Relaxed structures from a DFT study of Sc on Si's site next to interstitial C in SiC (P63mc); 4H polytype

They can include metastable forms, forms that only their symmetry keeps from distorting, and reference structures, such as a clean host or a free molecule. Many lattices were held, and may come from another functional. Learned potentials proposed many of the starting structures, and made any amorphous part.

A supercell with the defect (49 C, 1 Sc and 47 Si atoms, charge +1), relaxed in r2SCAN:
97
Lattice="9.2337 5.3311 0 -9.2337 5.3311 0 0 5.3311 10.0772" pbc="T T T"
Si 1.551 2.673 0
Si 4.6 2.66 0.006
Si -6.153 5.333 0.006
Si -3.1 5.328 0.003
Si 3.078 5.333 0.005
Si 6.149 5.335 0.003
Si 4.61 7.996 0.003
Si -1.538 2.665 0.058
C 1.57 2.674 1.874
C -6.154 5.33 1.891
C 3.076 5.331 1.892
C 6.145 5.302 1.876
C -3.101 5.351 1.873
C 0.022 5.355 1.869
C -4.617 7.995 1.88
C -1.535 8 1.859
C 1.541 8 1.874
C 4.588 8 1.88
C 0.01 10.632 1.866
C -1.539 2.664 2.019
Si 0.112 1.714 2.502
Si -4.62 4.442 2.524
Si 1.541 4.444 2.522
Si 4.601 4.425 2.525
Si -1.536 4.568 2.499
Si 6.049 7.045 2.514
Si -6.135 7.102 2.526
Si -3.08 7.126 2.517
Si 0.009 7.131 2.515
Si 3.056 7.103 2.526
Si -1.538 9.77 2.513
Si 1.553 9.761 2.525
C -1.534 4.739 4.348
C 0.259 12.291 4.349
C 1.526 4.437 4.416
C 5.911 6.964 4.379
C -6.1 7.095 4.411
C 3.023 7.097 4.414
C -3.088 7.151 4.411
C 0.017 7.164 4.404
Sc 7.702 8.001 4.395
C -4.655 9.731 4.413
C 1.57 9.743 4.415
C -1.542 9.78 4.409
C 4.628 9.765 4.416
Si 3.067 5.327 5.029
Si -3.089 5.383 5.026
Si 0.019 5.402 5.024
Si -7.626 7.979 5.022
Si -4.609 7.992 5.036
Si -1.538 8.004 5.03
Si 1.535 8.005 5.036
Si 4.55 7.98 5.027
Si -3.126 10.609 5.029
Si 0.035 10.624 5.027
Si 3.085 10.66 5.03
C 8.265 8.327 6.511
C 0.051 5.436 6.927
C -4.595 7.974 6.93
C -1.54 7.989 6.93
C 1.526 8.026 6.929
C 4.522 7.988 6.918
C -3.134 10.58 6.926
C -6.159 10.662 6.924
C -0.009 10.661 6.93
C 3.072 10.667 6.923
C 6.156 10.657 6.93
C 1.653 13.322 6.919
C -1.962 13.08 7.036
Si -1.533 6.228 7.578
Si 1.576 6.282 7.568
Si -3.083 8.831 7.576
Si -6.086 8.889 7.564
Si -0.01 8.871 7.573
Si 3.029 8.907 7.561
Si 5.936 8.942 7.604
Si -1.602 11.333 7.608
Si -4.641 11.54 7.557
Si 1.544 11.559 7.562
Si 4.602 11.553 7.563
Si 0.305 14.393 7.572
C 3.075 8.896 9.448
C -4.622 11.554 9.446
C 1.542 11.556 9.447
C 0.021 14.227 9.411
C -1.54 6.225 9.479
C 1.549 6.231 9.457
C -6.145 8.893 9.45
C -3.073 8.874 9.481
C -0.007 8.881 9.478
C 6.137 8.889 9.452
C -1.545 11.533 9.459
C 4.613 11.552 9.455
Si -1.534 13.331 10.04
Si 0.009 5.336 10.071
Si 0.019 10.663 10.076
Si 1.556 13.327 10.074

A supercell with the defect (49 C, 1 Sc and 47 Si atoms, charge +1), relaxed in HSE06:
97
Lattice="9.2337 5.3311 0 -9.2337 5.3311 0 0 5.3311 10.0772" pbc="T T T"
Si 4.599 2.66 0.006
Si -6.153 5.334 0.005
Si -3.101 5.328 0.003
Si 3.078 5.334 0.005
Si 6.149 5.336 0.003
Si 4.61 7.996 0.002
Si -1.538 2.665 0.06
C 1.571 2.674 1.873
C -6.154 5.33 1.891
C 3.076 5.331 1.891
C 6.145 5.301 1.875
C -3.101 5.351 1.872
C 0.023 5.355 1.869
C -4.618 7.995 1.88
C -1.535 7.999 1.859
C 1.541 8 1.875
C 4.588 8.001 1.879
C 0.01 10.631 1.866
C -1.539 2.664 2.021
Si 0.114 1.713 2.501
Si -4.62 4.442 2.524
Si 1.541 4.444 2.522
Si 4.601 4.425 2.525
Si -1.537 4.569 2.5
Si 6.049 7.045 2.514
Si -6.135 7.102 2.526
Si -3.08 7.126 2.517
Si 0.009 7.13 2.515
Si 3.057 7.103 2.526
Si -1.538 9.769 2.513
Si 1.553 9.761 2.525
C -1.534 4.737 4.348
C 0.258 12.292 4.348
C 1.526 4.437 4.416
C 5.913 6.965 4.378
C -6.099 7.095 4.411
C 3.023 7.097 4.414
C -3.087 7.152 4.411
C 0.017 7.164 4.404
Sc 7.702 8.001 4.392
C -4.655 9.73 4.413
C 1.571 9.742 4.415
C -1.541 9.78 4.409
C 4.628 9.766 4.415
Si 3.068 5.327 5.028
Si -3.089 5.384 5.024
Si 0.019 5.402 5.023
Si -7.626 7.979 5.019
Si -4.609 7.992 5.035
Si -1.538 8.004 5.029
Si 1.536 8.004 5.036
Si 4.549 7.979 5.025
Si -3.127 10.608 5.026
Si 0.037 10.623 5.024
Si 3.085 10.661 5.028
C 8.256 8.323 6.53
C 0.05 5.436 6.927
C -4.595 7.975 6.929
C -1.539 7.989 6.93
C 1.526 8.027 6.929
C 4.522 7.989 6.917
C -3.134 10.58 6.925
C -6.159 10.662 6.923
C -0.007 10.659 6.929
C 3.072 10.667 6.922
C 6.156 10.659 6.929
C 1.651 13.322 6.918
C -1.965 13.077 7.044
Si -1.533 6.228 7.579
Si 1.576 6.283 7.567
Si -3.083 8.83 7.576
Si -6.085 8.889 7.562
Si -0.01 8.87 7.573
Si 3.029 8.908 7.56
Si 5.927 8.949 7.607
Si -1.6 11.322 7.612
Si -4.641 11.54 7.557
Si 1.545 11.559 7.562
Si 4.601 11.555 7.562
Si 0.312 14.398 7.576
C -6.146 8.894 9.449
C 3.075 8.896 9.447
C -4.622 11.555 9.445
C 1.542 11.557 9.447
C 0.022 14.227 9.412
C -1.539 6.226 9.48
C 1.549 6.231 9.456
C -3.072 8.875 9.481
C -0.007 8.881 9.478
C 6.137 8.889 9.451
C -1.544 11.532 9.459
C 4.613 11.553 9.455
Si -1.534 13.331 10.04
Si 0.01 5.337 10.072
Si 1.551 8.005 10.076
Si 0.019 10.663 10.076
Si 1.556 13.327 10.074

A supercell with the defect (49 C, 1 Sc and 47 Si atoms, charge +1), relaxed in PBEsol:
97
Lattice="9.2337 5.3311 0 -9.2337 5.3311 0 0 5.3311 10.0772" pbc="T T T"
Si 1.55 2.673 0
Si 4.601 2.66 0.005
Si -6.154 5.333 0.008
Si -3.101 5.329 0.001
Si 3.077 5.333 0.007
Si 6.149 5.333 0.002
Si 4.609 7.995 0.004
Si -1.539 2.665 0.062
C 1.57 2.675 1.875
C -6.156 5.33 1.894
C 3.075 5.331 1.895
C 6.145 5.299 1.877
C -3.104 5.351 1.873
C 0.023 5.354 1.87
C -4.618 7.995 1.881
C -1.536 7.998 1.861
C 1.539 8 1.875
C 4.586 8.001 1.882
C 0.008 10.629 1.867
C -1.54 2.663 2.022
Si 0.112 1.713 2.499
Si -4.622 4.442 2.527
Si 1.54 4.444 2.526
Si 4.6 4.424 2.528
Si -1.538 4.568 2.497
Si 6.048 7.043 2.513
Si -6.136 7.102 2.529
Si -3.081 7.125 2.519
Si 0.007 7.13 2.518
Si 3.055 7.103 2.529
Si -1.539 9.767 2.516
Si 1.551 9.76 2.527
C 1.525 4.437 4.42
C -1.537 4.737 4.352
C 5.914 6.965 4.385
C -6.102 7.096 4.413
C 3.024 7.097 4.416
C -3.088 7.15 4.412
C 0.017 7.162 4.406
Sc 7.701 8.001 4.362
C -4.655 9.731 4.414
C 1.569 9.743 4.416
C -1.542 9.778 4.411
C 4.626 9.766 4.418
C 0.256 12.29 4.353
Si 3.068 5.328 5.031
Si -3.095 5.384 5.032
Si 0.02 5.399 5.031
Si -7.628 7.982 5.028
Si -4.61 7.992 5.04
Si -1.539 8.002 5.032
Si 1.535 8.004 5.04
Si 4.548 7.984 5.032
Si -3.124 10.605 5.034
Si 0.033 10.618 5.033
Si 3.083 10.662 5.032
C 8.291 8.34 6.44
C 0.048 5.44 6.93
C -4.593 7.974 6.932
C -1.539 7.99 6.93
C 1.527 8.027 6.932
C 4.525 7.987 6.92
C -3.134 10.583 6.928
C -6.161 10.661 6.925
C -0.007 10.66 6.931
C 3.073 10.667 6.924
C 6.158 10.659 6.931
C 1.655 13.317 6.921
C -1.942 13.091 6.994
Si -1.535 6.229 7.58
Si 1.577 6.282 7.571
Si -3.08 8.833 7.58
Si -6.085 8.891 7.566
Si -0.012 8.873 7.576
Si 3.033 8.908 7.563
Si 5.951 8.937 7.597
Si -1.599 11.348 7.602
Si -4.64 11.541 7.557
Si 1.545 11.556 7.563
Si 4.603 11.552 7.565
Si 0.3 14.39 7.568
C 3.075 8.896 9.45
C -4.623 11.554 9.446
C 1.542 11.555 9.448
C 0.016 14.223 9.408
C -1.541 6.227 9.481
C 1.547 6.23 9.459
C -6.148 8.893 9.452
C -3.073 8.874 9.484
C -0.008 8.88 9.48
C 6.139 8.886 9.451
C -1.546 11.535 9.458
C 4.612 11.552 9.457
Si -1.535 13.33 10.041
Si 0.007 5.334 10.069
Si 0.017 10.663 10.075
Si 1.553 13.326 10.073

A supercell with the defect (49 C, 1 Sc and 47 Si atoms, charge +1), relaxed in RPBE:
97
Lattice="9.2337 5.3311 0 -9.2337 5.3311 0 0 5.3311 10.0772" pbc="T T T"
Si 1.55 2.674 -0.001
Si 4.601 2.66 0.005
Si -6.153 5.334 0.007
Si -3.101 5.328 0.001
Si 3.077 5.333 0.006
Si 6.149 5.334 0.001
Si 4.61 7.996 0.003
Si -1.539 2.665 0.061
C 1.57 2.676 1.874
C -6.156 5.33 1.893
C 3.075 5.331 1.894
C 6.145 5.299 1.876
C -3.104 5.351 1.872
C 0.024 5.354 1.87
C -4.618 7.994 1.881
C -1.536 7.998 1.86
C 1.539 8 1.875
C 4.586 8.002 1.88
C 0.008 10.629 1.866
C -1.54 2.663 2.018
Si 0.111 1.714 2.498
Si -4.621 4.442 2.526
Si 1.54 4.444 2.525
Si 4.601 4.425 2.527
Si -1.538 4.567 2.496
Si 6.048 7.044 2.511
Si -6.136 7.102 2.528
Si -3.08 7.126 2.519
Si 0.007 7.13 2.517
Si 3.056 7.103 2.528
Si -1.539 9.768 2.515
Si 1.552 9.761 2.526
C -1.536 4.74 4.35
C 1.524 4.436 4.419
C 5.909 6.962 4.381
C -6.101 7.095 4.412
C 3.022 7.096 4.415
C -3.088 7.152 4.411
C 0.017 7.164 4.405
Sc 7.699 8 4.379
C -4.656 9.73 4.413
C 1.57 9.742 4.416
C -1.542 9.78 4.411
C 4.628 9.765 4.417
C 0.259 12.289 4.35
Si 3.067 5.327 5.03
Si -3.094 5.385 5.03
Si 0.02 5.4 5.029
Si -7.627 7.981 5.026
Si -4.61 7.991 5.039
Si -1.539 8.003 5.031
Si 1.535 8.004 5.039
Si 4.547 7.982 5.03
Si -3.126 10.605 5.031
Si 0.034 10.619 5.031
Si 3.084 10.661 5.03
C 8.286 8.337 6.469
C 0.049 5.442 6.929
C -4.593 7.974 6.931
C -1.539 7.99 6.93
C 1.526 8.028 6.931
C 4.523 7.987 6.918
C -3.135 10.581 6.926
C -6.161 10.661 6.924
C -0.007 10.661 6.931
C 3.073 10.667 6.923
C 6.158 10.658 6.93
C 1.656 13.317 6.92
C -1.949 13.087 7.015
Si -1.534 6.229 7.58
Si 1.577 6.283 7.571
Si -3.08 8.832 7.58
Si -6.084 8.891 7.566
Si -0.012 8.873 7.575
Si 3.032 8.909 7.563
Si 5.945 8.939 7.6
Si -1.6 11.341 7.605
Si -4.641 11.54 7.557
Si 1.545 11.557 7.563
Si 4.603 11.551 7.564
Si 0.307 14.394 7.573
C 3.076 8.896 9.449
C -4.622 11.554 9.445
C 1.542 11.556 9.448
C 0.017 14.224 9.41
C -1.541 6.226 9.48
C 1.548 6.23 9.459
C -6.147 8.894 9.451
C -3.072 8.874 9.482
C -0.008 8.88 9.479
C 6.139 8.887 9.452
C -1.545 11.534 9.459
C 4.613 11.552 9.456
Si -1.535 13.33 10.041
Si 0.008 5.335 10.07
Si 0.018 10.663 10.075
Si 1.554 13.327 10.074
